Relaxed structures from a DFT study of an adlayer of CH3C on Si-terminated IrSi(011) (axes b < a < c)

They can include metastable forms and reference structures, such as a clean host or a free molecule. Learned potentials proposed many of the starting structures, and made any amorphous part.

A slab (C28H42Ir48Si48), relaxed in rev-vdW-DF2 with the first 48 atoms held:
166
Lattice="13.176 0 0 -5.5698 11.9409 0 0 0 25" pbc="T T F"
Si 6.923 2.416 6
Si -0.296 2.818 6
Si 2.237 5.401 6
Si 8.194 5.803 6
Si -2.449 8.386 6
Si 3.507 8.788 6
Si 6.04 11.371 6
Si -1.179 11.774 6
Ir 0.398 0.6 6.788
Ir 4.62 2.107 6.788
Ir 8.888 3.585 6.788
Ir -0.066 5.092 6.788
Ir 4.201 6.571 6.788
Ir 8.423 8.078 6.788
Ir -0.485 9.556 6.788
Ir 3.737 11.063 6.788
Ir 6.696 0.194 7.05
Ir 10.963 1.672 7.05
Ir 2.009 3.179 7.05
Ir 6.277 4.657 7.05
Ir -2.677 6.164 7.05
Ir 1.59 7.643 7.05
Ir 5.812 9.15 7.05
Ir -3.096 10.628 7.05
Si 2.703 0.961 7.837
Si 8.66 1.364 7.837
Si 11.193 3.947 7.837
Si 3.973 4.349 7.837
Si 6.506 6.932 7.837
Si -0.713 7.334 7.837
Si 1.82 9.917 7.837
Si 7.777 10.319 7.837
Si 12.434 0.724 8.916
Si 5.215 1.126 8.916
Si 7.747 3.709 8.916
Si 0.528 4.111 8.916
Si 3.061 6.694 8.916
Si 9.018 7.096 8.916
Si -1.625 9.68 8.916
Si 4.331 10.082 8.916
Ir 10.131 0.415 9.704
Ir 1.222 1.894 9.704
Ir 5.444 3.401 9.704
Ir 9.712 4.879 9.704
Ir 0.758 6.386 9.704
Ir 5.025 7.864 9.704
Ir -3.929 9.371 9.704
Ir 0.339 10.849 9.704
Ir -1.373 2.981 9.883
Ir 2.803 4.406 9.903
Ir 7.108 5.99 9.926
Ir 2.449 8.957 9.852
Ir 3.307 0.007 9.995
Ir 7.516 1.468 10.032
Ir -1.836 7.468 10.01
Ir 6.627 10.418 9.95
Si 0.148 8.657 10.605
Si 9.459 2.679 10.699
Si 7.278 8.259 10.717
Si -1.133 5.21 10.776
Si 4.683 5.673 10.764
Si -4.599 11.628 10.8
Si 3.44 2.278 10.871
Si 2.653 11.192 10.868
Si 5.91 2.404 11.834
Si 8.583 5.048 11.783
Si 1.531 5.277 11.77
Si -3.398 8.312 11.802
Si -0.614 11.13 11.834
Si 5.312 11.346 11.773
Si 0.204 2.184 11.893
Si 4.014 8.105 11.88
Ir 6.254 4.764 12.3
Ir 1.674 7.832 12.276
Ir 10.976 1.897 12.37
Ir -2.586 6.079 12.521
Ir -2.97 10.595 12.502
Ir 7.855 7.219 12.72
Ir -1.036 8.572 12.835
Ir 8.063 2.733 12.991
Ir 4.119 1.296 13.095
Ir 5.898 9.189 13.114
Ir 12.805 0.093 13.248
Ir -0.457 4.404 13.159
Ir 3.407 5.935 13.22
Ir 3.384 10.395 13.21
Ir 2.087 3.22 13.295
Si 10.146 3.816 13.398
Si 0.938 9.713 13.485
Ir 6.675 0.246 13.577
Si 0.073 6.624 13.641
Si 5.61 6.78 13.614
Si 1.899 0.745 13.783
Si 9.56 0.602 13.915
C -2.232 9.461 14.034
Si -4.701 10.202 14.054
C 6.964 3.957 14.245
C 1.86 6.859 14.214
C 11.331 1.01 14.323
Si 5.112 4.184 14.304
C 7.681 8.586 14.305
C -2.137 5.027 14.355
C 3.789 2.921 14.501
C 4.789 9.864 14.526
C 5.07 0.389 14.575
C 0.835 3.914 14.573
C 8.089 1.413 14.664
H 8.373 5.579 14.658
C 1.858 10.584 14.748
C 4.838 5.869 15.022
C -4.521 11.71 15.11
C 7.766 4.825 15.195
C 2.073 7.562 15.508
H -3.044 8.156 15.454
H 2.998 8.155 15.502
C -2.475 9.099 15.458
C 11.577 1.798 15.577
H -0.647 2.34 15.55
H 10.779 2.547 15.737
C -2.158 5.582 15.739
C 7.553 8.084 15.737
H 1.222 8.227 15.741
H 8.469 4.208 15.772
H 7.135 5.363 15.915
H -1.381 6.353 15.911
H 6.611 7.559 15.941
C 5.131 10.131 15.945
H -0.586 10.704 15.888
C -0.869 11.767 15.885
C 3.61 2.628 15.984
C 0.912 4.221 16.023
H 10.046 6.051 15.965
H 8.358 7.369 15.969
H -1.52 8.86 15.952
C 7.803 1.857 16.076
H 6.931 2.526 16.129
H -3.031 9.842 16.051
H 6.214 10.217 16.073
H -1.939 11.857 16.105
H 2.83 1.884 16.212
H 1.771 4.88 16.217
C 2.126 10.616 16.216
H 2.131 6.842 16.341
H 4.664 11.046 16.331
H 4.552 2.287 16.445
H 0.006 4.701 16.409
H 11.569 1.139 16.462
H 8.662 2.385 16.525
H 3.344 3.554 16.515
H -2.016 4.785 16.492
C 4.606 6.168 16.48
H 7.653 8.899 16.475
H 2.854 11.381 16.5
C 0.78 0.051 16.563
H 1.088 3.3 16.599
H 4.789 9.292 16.577
H 2.523 9.66 16.573
H 5.281 0.301 16.694
H 7.596 1.008 16.739
H 4.46 7.232 16.718
H 0.745 1.121 16.812
H 1.217 10.811 16.802
H 3.736 5.631 16.894
H 7.455 11.541 16.942
H 5.475 5.825 17.074
H -3.971 11.556 17.169

A slab (C28H42Ir48Si48), relaxed in rev-vdW-DF2 with the first 48 atoms held:
166
Lattice="13.176 0 0 -5.5698 11.9409 0 0 0 25" pbc="T T F"
Si 6.923 2.416 6
Si -0.296 2.818 6
Si 2.237 5.401 6
Si 8.194 5.803 6
Si -2.449 8.386 6
Si 3.507 8.788 6
Si 6.04 11.371 6
Si -1.179 11.774 6
Ir 0.398 0.6 6.788
Ir 4.62 2.107 6.788
Ir 8.888 3.585 6.788
Ir -0.066 5.092 6.788
Ir 4.201 6.571 6.788
Ir 8.423 8.078 6.788
Ir -0.485 9.556 6.788
Ir 3.737 11.063 6.788
Ir 6.696 0.194 7.05
Ir 10.963 1.672 7.05
Ir 2.009 3.179 7.05
Ir 6.277 4.657 7.05
Ir -2.677 6.164 7.05
Ir 1.59 7.643 7.05
Ir 5.812 9.15 7.05
Ir -3.096 10.628 7.05
Si 2.703 0.961 7.837
Si 8.66 1.364 7.837
Si 11.193 3.947 7.837
Si 3.973 4.349 7.837
Si 6.506 6.932 7.837
Si -0.713 7.334 7.837
Si 1.82 9.917 7.837
Si 7.777 10.319 7.837
Si 12.434 0.724 8.916
Si 5.215 1.126 8.916
Si 7.747 3.709 8.916
Si 0.528 4.111 8.916
Si 3.061 6.694 8.916
Si 9.018 7.096 8.916
Si -1.625 9.68 8.916
Si 4.331 10.082 8.916
Ir 10.131 0.415 9.704
Ir 1.222 1.894 9.704
Ir 5.444 3.401 9.704
Ir 9.712 4.879 9.704
Ir 0.758 6.386 9.704
Ir 5.025 7.864 9.704
Ir -3.929 9.371 9.704
Ir 0.339 10.849 9.704
Ir 3.311 0.014 9.885
Ir -1.358 2.992 9.882
Ir 2.801 4.404 9.907
Ir 7.114 5.984 9.885
Ir 2.445 8.962 9.883
Ir 6.604 10.374 9.907
Ir 7.512 1.471 10.001
Ir -1.861 7.441 10.001
Si 9.515 2.659 10.657
Si 4.726 5.659 10.742
Si 0.142 8.63 10.657
Si -4.647 11.63 10.741
Si 3.485 2.253 10.801
Si 7.288 8.223 10.801
Si -1.155 5.227 10.857
Si 2.648 11.198 10.857
Si 8.615 5.02 11.815
Si 1.577 5.342 11.767
Si -0.758 10.99 11.815
Si 5.381 11.312 11.767
Si 0.25 2.15 11.907
Si 5.937 2.469 11.886
Si 4.053 8.12 11.907
Si -3.435 8.44 11.886
Ir 6.258 4.793 12.297
Ir -3.115 10.764 12.297
Ir 11.055 1.856 12.359
Ir 1.682 7.827 12.359
Ir 8.204 2.629 12.695
Ir -1.169 8.599 12.695
Ir 4.13 1.297 12.999
Ir 7.933 7.268 12.999
Ir 12.892 0.027 13.23
Ir 2.158 3.248 13.182
Ir -0.441 4.393 13.195
Ir 3.52 5.997 13.23
Ir 5.961 9.219 13.183
Ir 3.362 10.364 13.195
Ir 6.687 0.253 13.435
Ir -2.686 6.223 13.434
Si 10.2 3.728 13.47
Si 0.828 9.699 13.47
Si 1.929 0.795 13.729
Si 5.732 6.766 13.729
Si 9.588 0.566 13.852
Si 0.215 6.536 13.852
Si 4.973 4.271 14.135
Si -4.4 10.242 14.135
C 11.374 0.881 14.298
C 2.002 6.851 14.298
C 5.041 0.21 14.391
C 8.844 6.181 14.391
C 8.106 1.461 14.472
C 3.89 2.829 14.452
C 0.973 3.937 14.528
C -1.268 7.432 14.472
C 7.693 8.8 14.452
C 4.776 9.908 14.528
C -1.986 4.638 14.672
C 1.818 10.609 14.672
C 4.993 5.822 15.133
C -4.38 11.792 15.133
C 11.605 1.599 15.59
H -0.666 2.221 15.569
H 6.965 2.909 15.607
H 8.774 4.407 15.552
H 7.26 5.361 15.572
C 8.357 5.425 15.557
C 2.233 7.569 15.59
H 3.138 8.192 15.569
H -2.409 8.879 15.607
H -0.6 10.377 15.552
H -2.112 11.332 15.574
C -1.016 11.395 15.558
C 7.696 2.097 15.773
H 10.747 2.246 15.84
C -1.679 8.067 15.772
H 1.375 8.217 15.84
C 3.785 2.444 15.917
C 7.588 8.415 15.918
C 1.258 4.241 15.952
H 2.282 4.619 16.047
C 5.061 10.213 15.952
H 6.085 10.589 16.047
H 3 1.706 16.137
C -1.783 4.792 16.144
H 6.803 7.676 16.137
C 2.02 10.762 16.144
H 4.747 2.023 16.253
H 8.553 2.516 16.331
H 8.55 7.994 16.253
H -0.822 8.486 16.331
H 11.695 0.877 16.419
H 7.212 1.366 16.442
H 0.58 4.979 16.391
H -1.13 5.638 16.396
H 2.323 6.848 16.419
H -2.163 7.336 16.441
H 4.384 10.951 16.391
H 2.672 11.608 16.396
H 8.693 5.903 16.492
H -0.678 11.873 16.492
C 0.961 0.118 16.593
H 1.188 3.317 16.551
H 3.617 3.32 16.561
H -1.336 3.891 16.585
C 4.765 6.089 16.593
H 4.99 9.289 16.551
H 7.419 9.29 16.561
H 2.469 9.862 16.584
H 10.447 4.961 16.677
H 1.075 10.93 16.677
H 0.818 1.18 16.842
H 4.622 7.151 16.841
H 3.909 5.539 17.017
H 7.711 11.509 17.016
H 5.654 5.747 17.157
H -3.72 11.717 17.157

A slab (C30H45Ir48Si48), relaxed in rev-vdW-DF2 with the first 48 atoms held:
171
Lattice="13.176 0 0 -5.5698 11.9409 0 0 0 25" pbc="T T F"
Si 6.923 2.416 6
Si -0.296 2.818 6
Si 2.237 5.401 6
Si 8.194 5.803 6
Si -2.449 8.386 6
Si 3.507 8.788 6
Si 6.04 11.371 6
Si -1.179 11.774 6
Ir 0.398 0.6 6.788
Ir 4.62 2.107 6.788
Ir 8.888 3.585 6.788
Ir -0.066 5.092 6.788
Ir 4.201 6.571 6.788
Ir 8.423 8.078 6.788
Ir -0.485 9.556 6.788
Ir 3.737 11.063 6.788
Ir 6.696 0.194 7.05
Ir 10.963 1.672 7.05
Ir 2.009 3.179 7.05
Ir 6.277 4.657 7.05
Ir -2.677 6.164 7.05
Ir 1.59 7.643 7.05
Ir 5.812 9.15 7.05
Ir -3.096 10.628 7.05
Si 2.703 0.961 7.837
Si 8.66 1.364 7.837
Si 11.193 3.947 7.837
Si 3.973 4.349 7.837
Si 6.506 6.932 7.837
Si -0.713 7.334 7.837
Si 1.82 9.917 7.837
Si 7.777 10.319 7.837
Si 12.434 0.724 8.916
Si 5.215 1.126 8.916
Si 7.747 3.709 8.916
Si 0.528 4.111 8.916
Si 3.061 6.694 8.916
Si 9.018 7.096 8.916
Si -1.625 9.68 8.916
Si 4.331 10.082 8.916
Ir 10.131 0.415 9.704
Ir 1.222 1.894 9.704
Ir 5.444 3.401 9.704
Ir 9.712 4.879 9.704
Ir 0.758 6.386 9.704
Ir 5.025 7.864 9.704
Ir -3.929 9.371 9.704
Ir 0.339 10.849 9.704
Ir -1.365 2.987 9.87
Ir 2.81 4.401 9.914
Ir 7.114 5.995 9.914
Ir -1.849 7.45 9.945
Ir 2.43 8.961 9.888
Ir 6.629 10.413 9.943
Ir 3.305 0.01 9.969
Ir 7.512 1.466 10.036
Si 9.457 2.687 10.666
Si 7.308 8.262 10.708
Si 0.085 8.639 10.727
Si -1.122 5.225 10.795
Si 4.693 5.676 10.758
Si -4.599 11.639 10.797
Si 3.454 2.265 10.888
Si 2.652 11.188 10.868
Si 5.915 2.417 11.838
Si 8.61 5.089 11.768
Si 1.537 5.313 11.765
Si -3.23 8.382 11.822
Si -0.628 11.203 11.844
Si 5.322 11.337 11.757
Si 0.21 2.216 11.878
Si 4.001 8.105 11.871
Ir 10.975 1.891 12.308
Ir 6.295 4.767 12.274
Ir 1.633 7.811 12.329
Ir -2.552 6.118 12.525
Ir -2.966 10.737 12.499
Ir 7.935 7.263 12.703
Ir 8.089 2.729 12.953
Ir 5.936 9.19 13.089
Ir 12.816 0.144 13.21
Ir 4.161 1.345 13.197
Ir -0.431 4.44 13.193
Ir 3.546 5.928 13.154
Ir 3.412 10.384 13.194
Ir 2.106 3.266 13.283
Si 10.165 3.817 13.31
Ir 6.729 0.259 13.55
Ir -1.199 8.69 13.474
Si 0.907 9.736 13.492
Si 5.714 6.807 13.589
Si 1.894 0.836 13.806
Si 9.573 0.597 13.865
Si 0.295 6.519 13.92
Si -4.7 10.263 14.03
C 7.014 3.953 14.217
C 2.095 6.786 14.245
C 11.326 1.037 14.271
Si 5.172 4.218 14.286
C -2.15 4.971 14.344
C 7.76 8.617 14.275
C -2.33 9.925 14.31
C 3.798 3.026 14.522
C 4.831 9.852 14.506
C 8.144 1.43 14.64
C 0.842 3.895 14.599
H 8.402 5.598 14.613
C 5.211 0.592 14.671
C 1.902 10.589 14.724
C 4.994 5.908 15.016
C -0.64 7.639 15.023
C -4.659 11.817 15.061
C 7.829 4.821 15.152
H 3.356 8.113 15.381
C 11.502 1.866 15.509
H -0.721 2.401 15.525
C 2.407 7.569 15.469
H 10.706 2.624 15.578
H 8.561 4.21 15.688
C 7.731 8.089 15.698
H 1.613 8.298 15.659
C -2.299 5.357 15.779
C -2.516 10.098 15.777
H 7.222 5.33 15.911
H 10.119 6.143 15.913
H 6.881 7.433 15.921
H 8.647 7.499 15.881
C 5.199 10.116 15.92
C 3.592 2.858 16.017
H -2.845 11.099 16.043
C 5.071 0.319 16.109
C 7.951 1.898 16.057
C 0.842 4.136 16.069
H 6.283 10.097 16.051
H 7.068 2.545 16.176
H -1.375 5.733 16.218
H -3.26 9.383 16.171
C 2.236 10.627 16.18
H -0.295 11.191 16.25
H 2.851 2.089 16.294
H 1.526 4.969 16.31
H -1.585 9.873 16.296
H 4.824 11.085 16.276
H 11.421 1.251 16.421
H 8.824 2.468 16.414
H 3.253 3.812 16.44
H -0.155 4.39 16.444
H 10.563 4.498 16.4
H 2.448 6.921 16.361
H 2.972 11.398 16.428
C 0.567 0.162 16.501
H 4.081 0.532 16.517
H 4.534 2.628 16.539
C 4.799 6.188 16.484
C -0.661 7.824 16.507
H 7.734 8.897 16.452
H 2.663 9.675 16.511
H 1.199 3.26 16.625
H 4.773 9.34 16.579
H 5.831 0.854 16.696
H 7.851 1.061 16.761
H 0.59 1.23 16.757
H 4.726 7.252 16.755
H -0.184 8.786 16.778
H 1.364 10.806 16.823
H 7.19 11.722 16.807
H 3.916 5.686 16.909
H -1.671 7.846 16.946
H 5.663 5.779 17.043
H -0.084 7.042 17.027
H -4.27 11.609 17.166

A slab (C30H45Ir48Si48), relaxed in rev-vdW-DF2 with the first 48 atoms held:
171
Lattice="13.176 0 0 -5.5698 11.9409 0 0 0 25" pbc="T T F"
Si 6.923 2.416 6
Si -0.296 2.818 6
Si 2.237 5.401 6
Si 8.194 5.803 6
Si -2.449 8.386 6
Si 3.507 8.788 6
Si 6.04 11.371 6
Si -1.179 11.774 6
Ir 0.398 0.6 6.788
Ir 4.62 2.107 6.788
Ir 8.888 3.585 6.788
Ir -0.066 5.092 6.788
Ir 4.201 6.571 6.788
Ir 8.423 8.078 6.788
Ir -0.485 9.556 6.788
Ir 3.737 11.063 6.788
Ir 6.696 0.194 7.05
Ir 10.963 1.672 7.05
Ir 2.009 3.179 7.05
Ir 6.277 4.657 7.05
Ir -2.677 6.164 7.05
Ir 1.59 7.643 7.05
Ir 5.812 9.15 7.05
Ir -3.096 10.628 7.05
Si 2.703 0.961 7.837
Si 8.66 1.364 7.837
Si 11.193 3.947 7.837
Si 3.973 4.349 7.837
Si 6.506 6.932 7.837
Si -0.713 7.334 7.837
Si 1.82 9.917 7.837
Si 7.777 10.319 7.837
Si 12.434 0.724 8.916
Si 5.215 1.126 8.916
Si 7.747 3.709 8.916
Si 0.528 4.111 8.916
Si 3.061 6.694 8.916
Si 9.018 7.096 8.916
Si -1.625 9.68 8.916
Si 4.331 10.082 8.916
Ir 10.131 0.415 9.704
Ir 1.222 1.894 9.704
Ir 5.444 3.401 9.704
Ir 9.712 4.879 9.704
Ir 0.758 6.386 9.704
Ir 5.025 7.864 9.704
Ir -3.929 9.371 9.704
Ir 0.339 10.849 9.704
Ir -1.359 2.994 9.893
Ir 2.798 4.401 9.902
Ir 7.13 5.98 9.912
Ir 2.444 8.983 9.949
Ir 6.633 10.435 9.898
Ir -2.267 11.935 9.882
Ir 7.513 1.497 10.032
Ir -1.858 7.444 9.996
Si 9.504 2.657 10.674
Si 7.349 8.27 10.669
Si 0.1 8.614 10.67
Si 2.578 11.252 10.741
Si 3.448 2.247 10.825
Si 4.68 5.669 10.783
Si -4.625 11.628 10.766
Si -1.132 5.226 10.858
Si 5.176 11.215 11.731
Si 5.88 2.368 11.817
Si 8.664 4.933 11.799
Si 1.578 5.294 11.792
Si -0.805 11.093 11.813
Si 0.183 2.144 11.87
Si 3.952 8.052 11.912
Si -3.185 8.314 11.951
Ir 11.014 1.723 12.311
Ir 6.283 4.724 12.271
Ir 1.541 7.776 12.347
Ir -3.112 10.688 12.317
Ir 6.049 9.074 12.545
Ir 8.043 7.061 12.582
Ir -2.511 6.002 12.684
Ir 3.14 10.247 12.789
Ir 8.064 2.61 12.886
Ir 4.093 1.283 13.061
Ir 2.109 3.175 13.225
Ir -0.376 4.359 13.242
Ir 3.584 5.987 13.17
Ir 7.219 11.745 13.211
Si 10.203 3.627 13.347
Ir 6.59 0.169 13.467
Si 0.632 9.62 13.535
Si 1.85 0.744 13.659
Si 9.51 0.301 13.797
Si 5.882 6.796 13.781
Si 0.286 6.481 13.97
Ir -1.544 8.604 14.04
C 11.262 0.737 14.217
C 6.982 3.796 14.188
Si 5.14 4.122 14.231
C 7.033 9.865 14.245
C 2.096 6.786 14.263
C -2.116 4.766 14.409
C 7.543 7.323 14.439
Si -4.24 10.155 14.364
C 5.039 0.345 14.533
C 8.083 1.243 14.504
C 3.813 2.876 14.458
C 1.888 10.503 14.526
C 0.894 3.775 14.608
H 8.478 5.258 14.758
C 4.897 5.773 15.006
C -4.467 11.884 15.091
C 7.81 4.517 15.213
H 5.099 10.177 15.171
C -0.599 7.493 15.269
H 3.406 8.099 15.348
C -2.838 9.299 15.285
C 11.435 1.523 15.485
H -0.864 2.183 15.454
C 2.439 7.59 15.463
C 6.115 9.87 15.458
H 10.552 2.163 15.66
H 8.454 3.813 15.749
H 1.667 8.339 15.664
H 9.198 7.234 15.771
C 8.121 7.451 15.794
C 7.77 1.617 15.933
C 3.684 2.598 15.944
C -2.218 5.021 15.874
H 6.025 8.869 15.911
C 2.462 10.573 15.912
H -0.516 10.67 15.852
C -0.789 11.739 15.874
H 6.93 2.322 15.993
H 7.19 5.017 15.969
H 3.218 11.362 16.038
C 0.975 4.012 16.07
H 10.065 5.605 16.137
H 2.93 1.842 16.202
H 7.995 8.461 16.203
H 2.97 9.648 16.194
H 6.457 10.556 16.249
H -1.838 11.828 16.179
H 1.669 4.851 16.256
H -1.358 5.553 16.28
H 11.513 0.854 16.359
H 4.649 2.269 16.363
H 10.883 4.068 16.429
H 2.486 6.955 16.363
C 0.859 0.325 16.521
H 7.494 0.744 16.53
H 8.633 2.064 16.457
H 3.437 3.526 16.479
H 0.001 4.263 16.504
C 4.718 6.036 16.484
H 7.623 6.773 16.505
H 5.426 0.282 16.625
H 1.378 3.145 16.604
H 0.55 1.365 16.676
H 1.674 10.742 16.669
H 4.718 7.1 16.767
C -0.431 7.5 16.758
C -2.798 9.348 16.788
H 3.804 5.588 16.91
H 5.556 5.564 17.031
H 7.73 11.629 17.041
H 1.805 0.196 17.08
H 0.3 6.752 17.103
H -0.065 8.493 17.078
H -2.953 8.354 17.242
H -1.844 9.719 17.191
H -3.602 9.989 17.182
H -1.367 7.341 17.313

A slab (C32H48Ir48Si48), relaxed in rev-vdW-DF2 with the first 48 atoms held:
176
Lattice="13.176 0 0 -5.5698 11.9409 0 0 0 25" pbc="T T F"
Si 6.923 2.416 6
Si -0.296 2.818 6
Si 2.237 5.401 6
Si 8.194 5.803 6
Si -2.449 8.386 6
Si 3.507 8.788 6
Si 6.04 11.371 6
Si -1.179 11.774 6
Ir 0.398 0.6 6.788
Ir 4.62 2.107 6.788
Ir 8.888 3.585 6.788
Ir -0.066 5.092 6.788
Ir 4.201 6.571 6.788
Ir 8.423 8.078 6.788
Ir -0.485 9.556 6.788
Ir 3.737 11.063 6.788
Ir 6.696 0.194 7.05
Ir 10.963 1.672 7.05
Ir 2.009 3.179 7.05
Ir 6.277 4.657 7.05
Ir -2.677 6.164 7.05
Ir 1.59 7.643 7.05
Ir 5.812 9.15 7.05
Ir -3.096 10.628 7.05
Si 2.703 0.961 7.837
Si 8.66 1.364 7.837
Si 11.193 3.947 7.837
Si 3.973 4.349 7.837
Si 6.506 6.932 7.837
Si -0.713 7.334 7.837
Si 1.82 9.917 7.837
Si 7.777 10.319 7.837
Si 12.434 0.724 8.916
Si 5.215 1.126 8.916
Si 7.747 3.709 8.916
Si 0.528 4.111 8.916
Si 3.061 6.694 8.916
Si 9.018 7.096 8.916
Si -1.625 9.68 8.916
Si 4.331 10.082 8.916
Ir 10.131 0.415 9.704
Ir 1.222 1.894 9.704
Ir 5.444 3.401 9.704
Ir 9.712 4.879 9.704
Ir 0.758 6.386 9.704
Ir 5.025 7.864 9.704
Ir -3.929 9.371 9.704
Ir 0.339 10.849 9.704
Ir 7.471 1.452 9.913
Ir 2.785 4.438 9.913
Ir -1.902 7.423 9.913
Ir 6.588 10.408 9.913
Ir 3.336 0.018 9.984
Ir -1.35 3.003 9.983
Ir 7.139 5.988 9.984
Ir 2.453 8.973 9.984
Si 9.519 2.636 10.573
Si 4.832 5.622 10.573
Si 0.146 8.607 10.573
Si -4.541 11.592 10.573
Si 3.51 2.27 10.808
Si -1.177 5.255 10.807
Si 7.313 8.24 10.808
Si 2.627 11.226 10.808
Si 0.127 1.971 11.816
Si 8.617 4.956 11.816
Si 3.93 7.941 11.816
Si -0.756 10.926 11.816
Si 5.891 2.24 11.852
Si 1.205 5.225 11.852
Si -3.482 8.21 11.852
Si 5.008 11.195 11.852
Ir 10.812 1.575 12.475
Ir 8.193 2.711 12.459
Ir 6.125 4.56 12.475
Ir 3.507 5.696 12.459
Ir 1.439 7.545 12.475
Ir -1.18 8.682 12.459
Ir -3.248 10.53 12.475
Ir 7.31 11.667 12.459
Ir 6.825 0.111 12.591
Ir 2.138 3.096 12.591
Ir -2.549 6.081 12.59
Ir 5.941 9.066 12.591
Ir 3.989 1.035 13.024
Ir -0.698 4.02 13.024
Ir 7.792 7.005 13.025
Ir 3.106 9.99 13.024
Si 8.874 0.92 13.956
C 11.806 2.358 13.976
Si 4.188 3.906 13.956
C 7.12 5.343 13.976
Si -0.499 6.891 13.956
C 2.433 8.328 13.976
Si 7.991 9.876 13.957
C -2.254 11.313 13.976
Si 1.174 0.327 14.104
Si 9.663 3.312 14.104
Si 4.977 6.297 14.104
Si 0.29 9.282 14.104
C 2.234 1.828 14.235
C 10.723 4.813 14.234
C 6.037 7.798 14.235
C 1.351 10.783 14.234
C 4.836 2.241 14.328
C 0.149 5.226 14.328
C 8.639 8.211 14.328
C 3.952 11.196 14.328
H 6.754 1.938 15.206
H 2.066 4.923 15.206
H -2.619 7.909 15.207
H 5.87 10.894 15.207
C 9.086 2.146 15.348
C 4.4 5.13 15.348
C -0.288 8.116 15.348
C -4.973 11.101 15.348
C 12.076 1.918 15.366
C 7.39 4.904 15.367
C 2.702 7.888 15.367
C -1.983 10.874 15.367
H -0.012 1.843 15.512
C 5.674 1.917 15.487
H 8.478 4.83 15.512
C 0.987 4.902 15.487
H 3.791 7.811 15.513
C 9.477 7.888 15.488
H -0.895 10.8 15.512
C 4.79 10.873 15.488
H 11.621 0.961 15.624
H 6.936 3.946 15.624
H 2.245 6.932 15.624
H -2.438 9.916 15.624
C 2.506 2.152 15.709
C -2.181 5.137 15.707
C 6.309 8.123 15.708
C 1.622 11.108 15.707
H 7.631 0.153 15.891
H 5.472 0.908 15.865
H 2.943 3.139 15.893
H 0.785 3.893 15.864
H -1.742 6.123 15.891
H 9.275 6.879 15.865
H 6.746 9.109 15.892
H 4.588 9.864 15.866
H 11.746 2.669 16.104
H 7.059 5.653 16.104
H 2.374 8.64 16.104
H -2.313 11.624 16.104
H 3.181 1.42 16.175
H -1.507 4.405 16.175
H 6.983 7.391 16.175
H 2.296 10.375 16.175
H 1.58 2.112 16.309
H 5.538 2.643 16.307
H 10.07 5.099 16.308
H 0.849 5.629 16.307
H 5.383 8.084 16.308
H -3.837 8.614 16.308
H 0.697 11.069 16.308
H 4.652 11.6 16.308
C 8.961 2.16 16.833
C 4.273 5.143 16.833
C -0.412 8.131 16.834
C -5.099 11.116 16.834
H 8.317 2.98 17.209
H 3.568 5.915 17.203
H -1.056 8.951 17.209
H 7.41 11.918 17.207
H 8.563 1.224 17.262
H 9.951 2.321 17.31
H 3.943 4.183 17.265
H 5.246 5.381 17.311
H -0.81 7.195 17.262
H 0.578 8.292 17.31
H 7.705 10.17 17.263
H -4.114 11.306 17.31
